Relaxed structures: Pm-3m TiIr3(100) on F-43m InP(100)

5 cells of TiIr3(100) on 4 of InP(100), with [02-1] along [01-1]; the film is strained by −3.1% and −3.1% in the plane and +2.5% along its normal. The learned potential PET-MAD placed the film on the substrate, for up to three pairs of terminations. DFT then relaxed up to 6 Å on each side of the interface, with the rest of the substrate held and the rest of the film rigid, and the same atoms of each slab alone.

The interface (32 In, 45 Ir, 32 P and 15 Ti atoms), relaxed in r2SCAN+rVV10:
124
Lattice="0 8.3241 0 -8.3241 0 0 0 0 46.08" pbc="T T F"
In -0.001 0.005 6.606
In -4.163 4.167 6.606
P -4.161 1.784 6.811
P 0.001 2.387 6.814
P -8.323 5.946 6.811
P -4.161 6.549 6.814
In -6.242 2.08 8.367
In -2.084 2.08 8.367
In -6.246 6.242 8.367
In -2.08 6.242 8.367
P -6.236 4.16 9.855
P -2.088 4.161 9.855
P -6.25 8.323 9.855
P -2.074 8.322 9.855
In -4.162 0 11.318
In 0 0 11.318
In -4.162 4.162 11.318
In 0 4.162 11.318
P -4.162 2.081 12.79
P 0 2.081 12.79
P -4.162 6.243 12.79
P 0 6.243 12.79
In -6.243 2.081 14.261
In -2.081 2.081 14.261
In -6.243 6.243 14.261
In -2.081 6.243 14.261
P -6.243 0 15.733
P -2.081 0 15.733
P -6.243 4.162 15.733
P -2.081 4.162 15.733
In -4.162 0 17.204
In 0 0 17.204
In -4.162 4.162 17.204
In 0 4.162 17.204
P -4.162 2.081 18.676
P 0 2.081 18.676
P -4.162 6.243 18.676
P 0 6.243 18.676
In -6.243 2.081 20.147
In -2.081 2.081 20.147
In -6.243 6.243 20.147
In -2.081 6.243 20.147
P -6.243 0 21.619
P -2.081 0 21.619
P -6.243 4.162 21.619
P -2.081 4.162 21.619
In -4.162 0 23.09
In 0 0 23.09
In -4.162 4.162 23.09
In 0 4.162 23.09
P -4.201 2.107 24.532
P -8.3 6.261 24.524
P -8.277 2.046 24.59
P -4.062 6.222 24.643
In -2.085 2.086 25.965
In -6.211 6.297 26.019
In -6.189 2.067 26.161
In -1.922 6.16 26.191
In -3.211 0.161 27.631
In -7.376 4.318 27.596
P -1.803 3.984 27.673
P -5.96 8.261 27.689
P -0.593 7.589 28.265
P -4.75 3.459 28.362
Ir -7.263 0.167 29.604
Ir -3.074 4.371 29.623
Ir -1.461 1.005 29.701
Ir -3.957 1.806 29.741
Ir -6.486 2.623 29.715
Ir -0.622 3.455 29.673
Ir -5.626 5.155 29.691
Ir -8.119 5.959 29.74
Ir -2.317 6.821 29.738
Ir -4.794 7.602 29.69
Ir -5.608 0.961 31.628
Ir -2.301 2.673 31.627
Ir -7.268 4.285 31.647
Ir -3.971 5.967 31.649
Ir -0.634 7.649 31.636
Ti -3.096 0.124 31.681
Ti -8.136 1.806 31.701
Ti -4.804 3.483 31.671
Ti -1.427 5.141 31.656
Ti -6.477 6.829 31.653
Ir -7.28 0.147 33.628
Ir -1.46 0.983 33.623
Ir -3.959 1.813 33.627
Ir -6.452 2.638 33.636
Ir -0.626 3.476 33.634
Ir -3.123 4.304 33.641
Ir -5.622 5.138 33.639
Ir -8.119 5.974 33.624
Ir -2.295 6.804 33.637
Ir -4.789 7.636 33.639
Ti -3.126 0.147 35.571
Ir -5.622 0.978 35.629
Ti -8.12 1.812 35.571
Ir -2.293 2.643 35.629
Ti -4.791 3.477 35.571
Ir -7.287 4.308 35.629
Ti -1.461 5.142 35.571
Ir -3.958 5.973 35.629
Ti -6.456 6.806 35.571
Ir -0.628 7.637 35.629
Ir -7.284 0.145 37.585
Ir -1.459 0.978 37.583
Ir -3.955 1.81 37.585
Ir -6.454 2.643 37.583
Ir -0.625 3.475 37.585
Ir -3.124 4.308 37.583
Ir -5.62 5.14 37.585
Ir -8.118 5.972 37.583
Ir -2.29 6.804 37.585
Ir -4.789 7.637 37.583
Ti -3.124 0.147 39.434
Ti -8.119 1.812 39.434
Ti -4.789 3.477 39.434
Ti -1.459 5.141 39.434
Ti -6.454 6.806 39.434
Ir -5.619 0.978 39.547
Ir -2.289 2.642 39.547
Ir -7.284 4.307 39.547
Ir -3.954 5.972 39.547
Ir -0.625 7.637 39.547

The strained slab of Pm-3m TiIr3(100) alone (45 Ir and 15 Ti atoms), relaxed in r2SCAN+rVV10:
60
Lattice="0 8.3241 0 -8.3241 0 0 0 0 23.04" pbc="T T F"
Ir -7.303 0.155 6.606
Ir -1.476 0.988 6.606
Ir -3.973 1.82 6.606
Ir -6.471 2.653 6.606
Ir -0.643 3.485 6.606
Ir -3.141 4.317 6.606
Ir -5.638 5.149 6.606
Ir -8.136 5.982 6.606
Ir -2.308 6.814 6.606
Ir -4.806 7.647 6.606
Ti -3.141 0.155 8.476
Ir -5.638 0.987 8.509
Ti -8.135 1.82 8.476
Ir -2.308 2.652 8.509
Ti -4.806 3.485 8.476
Ir -7.303 4.317 8.509
Ti -1.476 5.15 8.476
Ir -3.973 5.982 8.509
Ti -6.471 6.814 8.476
Ir -0.644 7.647 8.509
Ir -7.303 0.155 10.49
Ir -1.476 0.987 10.49
Ir -3.973 1.82 10.49
Ir -6.471 2.652 10.489
Ir -0.644 3.485 10.49
Ir -3.141 4.317 10.489
Ir -5.638 5.149 10.49
Ir -8.135 5.982 10.49
Ir -2.308 6.814 10.49
Ir -4.806 7.647 10.49
Ti -3.142 0.156 12.424
Ti -8.136 1.821 12.424
Ti -4.807 3.486 12.424
Ti -1.477 5.151 12.424
Ti -6.471 6.815 12.424
Ir -5.638 0.987 12.482
Ir -2.308 2.652 12.482
Ir -7.303 4.317 12.482
Ir -3.973 5.981 12.482
Ir -0.644 7.646 12.482
Ir -7.3 0.154 14.438
Ir -1.475 0.987 14.435
Ir -3.97 1.819 14.438
Ir -6.469 2.652 14.435
Ir -0.641 3.484 14.438
Ir -3.139 4.316 14.435
Ir -5.635 5.149 14.438
Ir -8.134 5.981 14.435
Ir -2.306 6.813 14.438
Ir -4.804 7.646 14.435
Ti -3.14 0.156 16.287
Ti -8.134 1.821 16.287
Ti -4.805 3.485 16.287
Ti -1.475 5.15 16.287
Ti -6.47 6.815 16.287
Ir -5.635 0.987 16.399
Ir -2.305 2.651 16.399
Ir -7.299 4.316 16.399
Ir -3.97 5.981 16.399
Ir -0.64 7.646 16.399

The interface (32 In, 45 Ir, 32 P and 15 Ti atoms), relaxed in r2SCAN+rVV10:
124
Lattice="0 8.3241 0 -8.3241 0 0 0 0 48" pbc="T T F"
P -4.158 2.026 6.687
P -8.32 6.188 6.687
In -5.768 2.087 8.509
In -2.56 2.091 8.52
In -1.606 6.25 8.509
In -6.722 6.253 8.52
P -6.248 0.008 9.921
P -2.081 0.005 9.917
P -6.243 4.167 9.917
P -2.086 4.17 9.921
In -0.003 0.025 11.416
In -0.002 4.137 11.412
In -4.165 4.187 11.416
In -4.164 8.3 11.412
P -4.162 2.081 12.88
P 0 2.081 12.88
P -4.162 6.243 12.88
P 0 6.243 12.88
In -6.243 2.081 14.352
In -2.081 2.081 14.352
In -6.243 6.243 14.352
In -2.081 6.243 14.352
P -6.243 0 15.823
P -2.081 0 15.823
P -6.243 4.162 15.823
P -2.081 4.162 15.823
In -4.162 0 17.295
In 0 0 17.295
In -4.162 4.162 17.295
In 0 4.162 17.295
P -4.162 2.081 18.766
P 0 2.081 18.766
P -4.162 6.243 18.766
P 0 6.243 18.766
In -6.243 2.081 20.238
In -2.081 2.081 20.238
In -6.243 6.243 20.238
In -2.081 6.243 20.238
P -6.243 0 21.709
P -2.081 0 21.709
P -6.243 4.162 21.709
P -2.081 4.162 21.709
In -4.162 0 23.181
In 0 0 23.181
In -4.162 4.162 23.181
In 0 4.162 23.181
P -4.162 2.081 24.652
P 0 2.081 24.652
P -4.162 6.243 24.652
P 0 6.243 24.652
In -6.28 2.066 26.124
In -2.042 2.094 26.133
In -2.127 6.23 26.14
In -6.197 6.26 26.142
P -6.066 0.024 27.617
P -1.922 0.001 27.594
P -2.213 4.15 27.615
P -6.391 4.154 27.582
In -3.911 0.454 29.12
In -4.375 3.693 29.068
In -0.133 4.688 29.074
In -8.139 7.828 29.055
P -0.134 2.101 30.033
P -4.282 6.236 30.033
Ir -4.266 2.11 31.359
Ir -7.65 0.493 31.562
Ti -1.865 1.253 31.637
Ti -6.682 2.961 31.621
Ir -0.906 3.734 31.562
Ir -5.903 5.481 31.56
Ti -0.121 6.278 31.623
Ir -2.674 7.066 31.556
Ti -3.381 4.56 31.69
Ti -5.186 7.985 31.671
Ir -3.463 0.449 33.505
Ir -5.943 1.297 33.504
Ir -0.116 2.113 33.547
Ir -2.612 2.923 33.514
Ir -5.102 3.772 33.498
Ir -7.608 4.604 33.498
Ir -1.771 5.451 33.508
Ir -6.791 7.098 33.509
Ir -0.954 7.943 33.494
Ir -4.282 6.274 33.563
Ir -7.601 0.445 35.505
Ti -1.777 1.278 35.526
Ir -4.28 2.111 35.506
Ti -6.784 2.946 35.527
Ir -0.96 3.781 35.508
Ti -3.449 4.61 35.525
Ir -5.946 5.431 35.507
Ti -0.118 6.274 35.53
Ir -2.616 7.115 35.508
Ti -5.112 7.938 35.526
Ir -3.448 0.447 37.481
Ir -5.945 1.279 37.483
Ir -0.119 2.112 37.481
Ir -2.615 2.944 37.483
Ir -5.113 3.777 37.481
Ir -7.61 4.609 37.483
Ir -1.784 5.442 37.481
Ir -4.28 6.274 37.483
Ir -6.778 7.107 37.481
Ir -0.95 7.939 37.483
Ti -1.783 1.28 39.417
Ti -6.777 2.945 39.417
Ti -3.448 4.61 39.417
Ti -0.118 6.274 39.417
Ti -5.113 7.939 39.417
Ir -7.611 0.446 39.466
Ir -4.281 2.111 39.466
Ir -0.951 3.776 39.466
Ir -5.946 5.441 39.466
Ir -2.616 7.106 39.466
Ir -3.447 0.445 41.342
Ir -5.944 1.276 41.341
Ir -0.118 2.11 41.342
Ir -2.614 2.941 41.341
Ir -5.112 3.775 41.342
Ir -7.608 4.606 41.341
Ir -1.783 5.44 41.342
Ir -4.279 6.271 41.341
Ir -6.777 7.104 41.342
Ir -0.949 7.936 41.341

The strained slab of Pm-3m TiIr3(100) alone (45 Ir and 15 Ti atoms), relaxed in r2SCAN+rVV10:
60
Lattice="0 8.3241 0 -8.3241 0 0 0 0 23.04" pbc="T T F"
Ir -7.613 0.45 6.614
Ir -4.284 2.115 6.614
Ir -0.954 3.78 6.614
Ir -5.948 5.445 6.614
Ir -2.619 7.109 6.614
Ti -1.787 1.283 6.7
Ti -6.781 2.948 6.7
Ti -3.452 4.612 6.7
Ti -0.122 6.277 6.7
Ti -5.117 7.942 6.7
Ir -3.451 0.45 8.581
Ir -5.948 1.283 8.581
Ir -0.122 2.115 8.58
Ir -2.619 2.948 8.581
Ir -5.116 3.78 8.58
Ir -7.613 4.612 8.581
Ir -1.786 5.445 8.581
Ir -4.284 6.277 8.581
Ir -6.781 7.11 8.581
Ir -0.954 7.942 8.581
Ir -7.613 0.45 10.559
Ti -1.787 1.283 10.578
Ir -4.284 2.115 10.559
Ti -6.781 2.947 10.578
Ir -0.954 3.78 10.559
Ti -3.451 4.612 10.578
Ir -5.949 5.445 10.559
Ti -0.122 6.277 10.578
Ir -2.619 7.11 10.559
Ti -5.116 7.942 10.578
Ir -3.452 0.451 12.538
Ir -5.948 1.283 12.54
Ir -0.122 2.115 12.538
Ir -2.619 2.947 12.54
Ir -5.117 3.78 12.538
Ir -7.613 4.612 12.54
Ir -1.787 5.445 12.538
Ir -4.283 6.277 12.54
Ir -6.782 7.11 12.538
Ir -0.954 7.942 12.54
Ir -7.614 0.45 14.524
Ti -1.786 1.283 14.474
Ir -4.284 2.114 14.524
Ti -6.781 2.948 14.474
Ir -0.955 3.779 14.524
Ti -3.451 4.613 14.474
Ir -5.949 5.444 14.524
Ti -0.121 6.278 14.474
Ir -2.619 7.109 14.524
Ti -5.116 7.942 14.474
Ir -3.451 0.448 16.399
Ir -5.947 1.28 16.399
Ir -0.121 2.113 16.399
Ir -2.617 2.945 16.399
Ir -5.116 3.778 16.399
Ir -7.612 4.609 16.399
Ir -1.786 5.443 16.399
Ir -4.282 6.274 16.399
Ir -6.78 7.108 16.399
Ir -0.953 7.939 16.399

The interface (32 In, 45 Ir, 32 P and 15 Ti atoms), relaxed in r2SCAN+rVV10:
124
Lattice="0 8.3241 0 -8.3241 0 0 0 0 48" pbc="T T F"
P -4.158 2.026 6.717
P -8.32 6.188 6.717
In -5.768 2.087 8.54
In -2.56 2.091 8.55
In -1.606 6.25 8.54
In -6.722 6.253 8.55
P -2.081 0.005 9.948
P -6.243 4.167 9.948
P -6.248 0.008 9.951
P -2.086 4.17 9.951
In -0.003 0.025 11.446
In -0.002 4.137 11.442
In -4.165 4.187 11.446
In -4.164 8.3 11.442
P -4.162 2.081 12.911
P 0 2.081 12.911
P -4.162 6.243 12.911
P 0 6.243 12.911
In -6.243 2.081 14.382
In -2.081 2.081 14.382
In -6.243 6.243 14.382
In -2.081 6.243 14.382
P -6.243 0 15.854
P -2.081 0 15.854
P -6.243 4.162 15.854
P -2.081 4.162 15.854
In -4.162 0 17.325
In 0 0 17.325
In -4.162 4.162 17.325
In 0 4.162 17.325
P -4.162 2.081 18.797
P 0 2.081 18.797
P -4.162 6.243 18.797
P 0 6.243 18.797
In -6.243 2.081 20.268
In -2.081 2.081 20.268
In -6.243 6.243 20.268
In -2.081 6.243 20.268
P -6.243 0 21.74
P -2.081 0 21.74
P -6.243 4.162 21.74
P -2.081 4.162 21.74
In -4.162 0 23.211
In 0 0 23.211
In -4.162 4.162 23.211
In 0 4.162 23.211
P -4.162 2.081 24.683
P 0 2.081 24.683
P -4.162 6.243 24.683
P 0 6.243 24.683
In -6.283 2.075 26.168
In -2.041 2.086 26.169
In -2.126 6.225 26.161
In -6.198 6.26 26.16
P -6.174 0.005 27.644
P -6.292 4.175 27.63
P -2.158 4.156 27.646
P -2.032 8.311 27.631
In -4.06 0.524 29.113
In -4.273 3.635 29.123
In -0.054 4.668 29.084
In -8.276 7.814 29.091
P -8.304 2.079 30.117
P -4.141 6.241 30.211
Ir -4.141 2.075 31.425
Ir -8.304 6.238 31.392
Ir -1.692 1.254 31.509
Ir -6.591 2.896 31.509
Ir -3.274 4.556 31.547
Ir -5.841 5.382 31.509
Ir -2.442 7.094 31.511
Ir -5.009 7.92 31.548
Ir -7.472 0.383 31.565
Ir -0.81 3.768 31.566
Ti -4.141 6.237 33.439
Ir -3.336 0.412 33.454
Ti -5.815 1.272 33.474
Ir -8.303 2.075 33.459
Ti -2.468 2.88 33.473
Ir -4.947 3.74 33.453
Ti -7.488 4.548 33.469
Ir -1.629 5.44 33.452
Ir -6.653 7.035 33.451
Ti -0.794 7.927 33.469
Ir -7.473 0.406 35.44
Ir -1.646 1.244 35.439
Ir -4.141 2.076 35.447
Ir -6.636 2.907 35.439
Ir -0.81 3.746 35.439
Ir -3.304 4.577 35.443
Ir -5.802 5.403 35.448
Ir -2.48 7.072 35.448
Ir -4.978 7.899 35.443
Ir -8.303 6.238 35.454
Ir -3.309 0.41 37.439
Ti -5.807 1.244 37.382
Ir -8.303 2.075 37.439
Ti -2.477 2.909 37.382
Ir -4.974 3.74 37.439
Ti -7.472 4.574 37.382
Ir -1.644 5.405 37.439
Ti -4.142 6.239 37.382
Ir -6.638 7.07 37.439
Ti -0.812 7.904 37.382
Ir -7.47 0.41 39.393
Ir -1.641 1.242 39.396
Ir -4.14 2.075 39.393
Ir -6.636 2.907 39.396
Ir -0.81 3.74 39.393
Ir -3.306 4.572 39.396
Ir -5.805 5.405 39.393
Ir -8.3 6.237 39.396
Ir -2.475 7.069 39.393
Ir -4.971 7.902 39.396
Ti -5.805 1.244 41.245
Ti -2.475 2.909 41.245
Ti -7.47 4.573 41.245
Ti -4.14 6.238 41.245
Ti -0.811 7.903 41.245
Ir -3.305 0.41 41.357
Ir -8.3 2.075 41.357
Ir -4.97 3.739 41.357
Ir -1.641 5.404 41.357
Ir -6.635 7.069 41.357
